Relaxed structures from a DFT study of the reaction Ca* + SiCl4(g) → [1 Si in Ca's place, with 2 Cl adsorbed]* + CaCl2(g) at a top Ca atom (originally bonded to 5 O) on bare CaO(100)

They can include metastable forms and reference structures, such as a clean host or a free molecule. Learned potentials proposed many of the starting structures, and made any amorphous part.

A slab (Ca47Cl2O48Si), relaxed in r2SCAN+rVV10 with the first 24 atoms held:
98
Lattice="12.1866 0 0 4.6871 11.2492 0 0 0 27.5" pbc="T T F"
O 0 0.001 6.023
Ca 9.844 0.47 6
O 7.499 0.938 6.024
Ca 5.157 1.407 6
O 2.812 1.876 6.024
Ca 12.656 2.345 6
O 10.311 2.813 6.023
Ca 7.969 3.282 6
O 5.623 3.75 6.023
Ca 3.282 4.218 6.001
O 13.123 4.688 6.023
Ca 10.781 5.157 6.001
O 8.436 5.625 6.024
Ca 6.093 6.094 6
O 3.749 6.563 6.024
Ca 13.593 7.032 6
O 11.249 7.5 6.023
Ca 8.906 7.969 6
O 6.562 8.437 6.024
Ca 4.219 8.906 6.001
O 14.061 9.375 6.024
Ca 11.718 9.844 6
O 9.374 10.313 6.023
Ca 7.031 10.781 6
O 5.157 1.412 8.348
Ca 8.436 5.626 8.331
O 6.104 6.09 8.347
O 13.598 7.017 8.346
Ca 11.272 7.498 8.349
O 8.907 7.979 8.301
O 4.213 8.9 8.338
O 11.71 9.832 8.346
Ca 9.381 10.357 8.337
Ca 12.181 0.009 8.377
O 9.843 0.469 8.352
Ca 7.506 0.931 8.381
Ca 2.806 1.876 8.388
O 12.654 2.349 8.355
Ca 10.306 2.798 8.377
O 7.973 3.299 8.371
Ca 5.628 3.735 8.373
O 3.282 4.219 8.363
Ca 13.138 4.67 8.373
O 10.769 5.154 8.352
Ca 3.737 6.558 8.365
Ca 6.54 8.454 8.351
Ca 14.064 9.378 8.374
O 7.032 10.779 8.356
Ca 8.931 8.124 10.576
O 7.492 0.882 10.749
Ca 10.814 5.137 10.694
Ca 6.051 6.097 10.685
O 11.243 7.458 10.748
O 12.181 0.005 10.776
Ca 9.841 0.475 10.799
Ca 5.171 1.415 10.786
O 2.819 1.863 10.795
Ca 12.638 2.346 10.814
O 10.295 2.836 10.788
Ca 7.96 3.219 10.84
O 5.653 3.761 10.777
Ca 3.315 4.205 10.808
O 13.101 4.678 10.828
O 8.462 5.824 10.756
O 3.78 6.54 10.808
Ca 13.588 7.004 10.77
O 6.552 8.419 10.752
Ca 4.211 8.9 10.762
O 14.047 9.362 10.766
Ca 11.732 9.798 10.769
O 9.374 10.333 10.767
Ca 6.995 10.774 10.786
Si 8.502 6.057 12.455
O 9.85 5.24 12.829
O 6.943 5.822 12.834
O 8.827 7.657 12.83
O 13.576 6.996 13.046
O 4.19 8.895 13.018
O 9.835 0.405 13.113
O 5.132 1.3 13.104
O 12.683 2.33 13.097
O 7.894 2.922 13.063
O 3.372 4.202 13.111
Ca 14.055 9.344 13.132
O 11.634 9.677 13.109
Ca 9.366 10.309 13.108
O 7.05 10.67 13.118
Ca 12.152 0.008 13.16
Ca 7.477 0.796 13.168
Ca 2.859 1.834 13.159
Ca 10.137 2.897 13.276
Ca 5.813 3.756 13.257
Ca 13.313 4.574 13.288
Ca 3.603 6.599 13.276
Ca 11.276 7.356 13.263
Ca 6.47 8.378 13.259
Cl 11.661 5.254 15.262
Cl 5.34 6.752 15.312

A slab (Ca47Cl2O48Si), relaxed in r2SCAN+rVV10 with the first 24 atoms held:
98
Lattice="12.1866 0 0 4.6871 11.2492 0 0 0 27.5" pbc="T T F"
O 0 0.001 6.023
Ca 9.844 0.47 6
O 7.499 0.938 6.024
Ca 5.157 1.407 6
O 2.812 1.876 6.024
Ca 12.656 2.345 6
O 10.311 2.813 6.023
Ca 7.969 3.282 6
O 5.623 3.75 6.023
Ca 3.282 4.218 6.001
O 13.123 4.688 6.023
Ca 10.781 5.157 6.001
O 8.436 5.625 6.024
Ca 6.093 6.094 6
O 3.749 6.563 6.024
Ca 13.593 7.032 6
O 11.249 7.5 6.023
Ca 8.906 7.969 6
O 6.562 8.437 6.024
Ca 4.219 8.906 6.001
O 14.061 9.375 6.024
Ca 11.718 9.844 6
O 9.374 10.313 6.023
Ca 7.031 10.781 6
O 5.157 1.412 8.348
Ca 8.436 5.626 8.331
O 6.103 6.09 8.346
O 13.598 7.017 8.347
Ca 11.272 7.498 8.349
O 8.907 7.98 8.301
O 4.213 8.899 8.338
O 11.71 9.832 8.347
Ca 9.381 10.357 8.337
Ca 12.181 0.008 8.377
O 9.843 0.469 8.353
Ca 7.506 0.931 8.381
Ca 2.806 1.876 8.388
O 12.654 2.349 8.354
Ca 10.306 2.798 8.377
O 7.973 3.299 8.372
Ca 5.629 3.735 8.373
O 3.282 4.219 8.362
Ca 13.138 4.67 8.373
O 10.769 5.154 8.353
Ca 3.736 6.558 8.365
Ca 6.539 8.454 8.35
Ca 14.064 9.378 8.375
O 7.032 10.779 8.356
Ca 8.93 8.125 10.574
Ca 10.813 5.136 10.693
Ca 6.05 6.097 10.684
O 12.181 0.005 10.775
Ca 9.841 0.477 10.802
O 7.493 0.883 10.75
Ca 5.171 1.415 10.787
O 2.82 1.862 10.794
Ca 12.638 2.345 10.813
O 10.296 2.837 10.787
Ca 7.962 3.219 10.842
O 5.654 3.761 10.777
Ca 3.316 4.205 10.807
O 13.101 4.677 10.828
O 8.459 5.826 10.754
O 3.779 6.54 10.808
Ca 13.589 7.004 10.772
O 11.243 7.458 10.751
O 6.551 8.42 10.752
Ca 4.21 8.901 10.762
O 14.047 9.362 10.768
Ca 11.733 9.799 10.77
O 9.375 10.333 10.767
Ca 6.995 10.775 10.786
Si 8.499 6.059 12.452
O 9.847 5.244 12.826
O 6.94 5.824 12.833
O 8.825 7.659 12.829
O 4.189 8.894 13.018
O 9.834 0.402 13.115
O 5.133 1.3 13.105
O 12.689 2.326 13.094
O 7.896 2.924 13.066
O 3.375 4.202 13.11
O 13.573 6.992 13.051
Ca 14.055 9.344 13.134
O 11.633 9.674 13.109
Ca 9.367 10.308 13.107
O 7.051 10.669 13.118
Ca 12.152 0.009 13.161
Ca 7.479 0.797 13.17
Ca 2.86 1.832 13.159
Ca 10.139 2.908 13.287
Ca 5.813 3.755 13.257
Ca 13.317 4.569 13.284
Ca 3.604 6.599 13.276
Ca 11.274 7.353 13.258
Ca 6.469 8.378 13.259
Cl 11.643 5.197 15.253
Cl 5.339 6.753 15.314

A slab (Ca47Cl2O48Si), relaxed in r2SCAN+rVV10 with the first 24 atoms held:
98
Lattice="12.1866 0 0 4.6871 11.2492 0 0 0 27.5" pbc="T T F"
O 0 0.001 6.023
Ca 9.844 0.47 6
O 7.499 0.938 6.024
Ca 5.157 1.407 6
O 2.812 1.876 6.024
Ca 12.656 2.345 6
O 10.311 2.813 6.023
Ca 7.969 3.282 6
O 5.623 3.75 6.023
Ca 3.282 4.218 6.001
O 13.123 4.688 6.023
Ca 10.781 5.157 6.001
O 8.436 5.625 6.024
Ca 6.093 6.094 6
O 3.749 6.563 6.024
Ca 13.593 7.032 6
O 11.249 7.5 6.023
Ca 8.906 7.969 6
O 6.562 8.437 6.024
Ca 4.219 8.906 6.001
O 14.061 9.375 6.024
Ca 11.718 9.844 6
O 9.374 10.313 6.023
Ca 7.031 10.781 6
O 5.158 1.412 8.344
Ca 8.43 5.623 8.334
O 13.598 7.018 8.349
Ca 11.269 7.497 8.349
O 8.906 7.967 8.295
O 11.716 9.828 8.345
Ca 9.386 10.35 8.335
O 7.033 10.785 8.334
Ca 12.179 0.007 8.376
O 9.844 0.467 8.351
Ca 7.506 0.923 8.377
Ca 2.807 1.881 8.377
O 12.653 2.352 8.353
Ca 10.309 2.799 8.376
O 7.973 3.296 8.366
Ca 5.629 3.736 8.376
O 3.282 4.227 8.365
Ca 13.132 4.675 8.375
O 10.762 5.154 8.364
O 6.099 6.09 8.359
Ca 3.737 6.566 8.367
Ca 6.543 8.455 8.351
O 4.217 8.899 8.355
Ca 14.067 9.378 8.383
Ca 8.937 8.12 10.577
O 7.496 0.874 10.743
Ca 10.798 5.142 10.719
Ca 6.053 6.117 10.706
O 11.241 7.449 10.74
O 6.567 8.435 10.739
O 9.382 10.327 10.749
Ca 7.02 10.795 10.745
O 12.171 0.003 10.773
Ca 9.843 0.467 10.799
Ca 5.169 1.382 10.776
O 2.825 1.896 10.772
Ca 12.636 2.351 10.806
O 10.299 2.836 10.785
Ca 7.971 3.206 10.814
O 5.653 3.763 10.779
Ca 3.311 4.201 10.789
O 13.1 4.685 10.833
O 8.395 5.766 10.796
O 3.775 6.552 10.819
Ca 13.561 7.016 10.769
Ca 4.245 8.915 10.796
O 14.07 9.356 10.789
Ca 11.715 9.793 10.786
Si 8.462 6.04 12.487
O 8.843 7.628 12.754
O 9.812 5.22 12.864
O 7.904 2.916 13.037
O 6.891 5.876 12.953
O 7.009 10.807 12.987
O 9.851 0.389 13.113
O 5.146 1.344 13.095
Ca 2.85 1.828 13.144
O 12.677 2.358 13.091
O 3.411 4.258 13.128
Ca 3.618 6.599 13.146
O 13.612 7 13.05
O 4.29 8.808 13.13
Ca 14.046 9.34 13.147
O 11.67 9.684 13.106
Ca 12.181 0.038 13.158
Ca 7.492 0.785 13.163
Ca 5.802 3.659 13.169
Ca 10.143 2.897 13.271
Ca 13.32 4.591 13.282
Ca 11.216 7.387 13.342
Ca 6.659 8.542 13.3
Ca 9.363 10.336 13.264
Cl 11.707 5.267 15.269
Cl 8.326 9.137 15.472

A slab (Ca47Cl2O48Si), relaxed in r2SCAN+rVV10 with the first 24 atoms held:
98
Lattice="12.1866 0 0 4.6871 11.2492 0 0 0 27.5" pbc="T T F"
O 0 0.001 6.023
Ca 9.844 0.47 6
O 7.499 0.938 6.024
Ca 5.157 1.407 6
O 2.812 1.876 6.024
Ca 12.656 2.345 6
O 10.311 2.813 6.023
Ca 7.969 3.282 6
O 5.623 3.75 6.023
Ca 3.282 4.218 6.001
O 13.123 4.688 6.023
Ca 10.781 5.157 6.001
O 8.436 5.625 6.024
Ca 6.093 6.094 6
O 3.749 6.563 6.024
Ca 13.593 7.032 6
O 11.249 7.5 6.023
Ca 8.906 7.969 6
O 6.562 8.437 6.024
Ca 4.219 8.906 6.001
O 14.061 9.375 6.024
Ca 11.718 9.844 6
O 9.374 10.313 6.023
Ca 7.031 10.781 6
O 5.166 1.397 8.349
Ca 5.62 3.731 8.349
O 3.297 4.215 8.346
Ca 8.441 5.631 8.334
O 6.095 6.093 8.295
Ca 3.71 6.567 8.335
O 13.587 7.031 8.344
O 4.214 8.906 8.333
Ca 12.184 0.01 8.376
O 9.838 0.473 8.353
Ca 7.509 0.925 8.376
Ca 2.808 1.872 8.384
O 12.657 2.343 8.352
Ca 10.327 2.81 8.377
O 7.978 3.296 8.364
Ca 13.135 4.675 8.378
O 10.766 5.158 8.367
Ca 11.261 7.49 8.375
O 8.906 7.963 8.358
Ca 6.553 8.462 8.35
Ca 14.059 9.381 8.377
O 11.71 9.846 8.365
Ca 9.377 10.326 8.366
O 7.038 10.781 8.355
Ca 5.942 6.125 10.576
Ca 7.976 3.26 10.718
O 5.676 3.739 10.743
O 13.184 4.665 10.744
O 3.733 6.562 10.749
Ca 8.901 8.017 10.704
O 6.563 8.433 10.738
Ca 4.211 8.922 10.745
O 0.006 0.016 10.773
Ca 9.845 0.489 10.806
O 7.512 0.959 10.834
Ca 5.183 1.431 10.77
O 2.828 1.861 10.791
Ca 12.656 2.344 10.802
O 10.294 2.832 10.784
Ca 3.329 4.202 10.787
Ca 10.849 5.123 10.817
O 8.322 5.722 10.794
Ca 13.611 7.009 10.777
O 11.227 7.478 10.78
O 14.039 9.37 10.772
Ca 11.725 9.808 10.789
O 9.377 10.287 10.82
Ca 7.013 10.762 10.796
Si 8.043 5.765 12.484
O 6.432 6.024 12.753
O 8.281 4.205 12.86
O 11.141 5.074 13.04
O 8.8 7.152 12.951
O 4.206 8.935 12.988
O 9.824 0.448 13.089
O 5.183 1.379 13.055
Ca 2.85 1.875 13.149
O 12.728 2.305 13.116
O 3.449 4.202 13.106
O 13.655 7.014 13.095
Ca 14.095 9.32 13.144
O 11.633 9.735 13.128
Ca 9.394 10.448 13.146
O 7.097 10.679 13.131
Ca 12.155 0.021 13.159
Ca 13.267 4.634 13.165
Ca 11.267 7.302 13.169
Ca 7.516 0.715 13.28
Ca 10.289 3.003 13.281
Ca 5.746 3.739 13.336
Ca 3.734 6.581 13.263
Ca 6.429 8.388 13.3
Cl 7.562 2.473 15.258
Cl 5.241 7.075 15.472
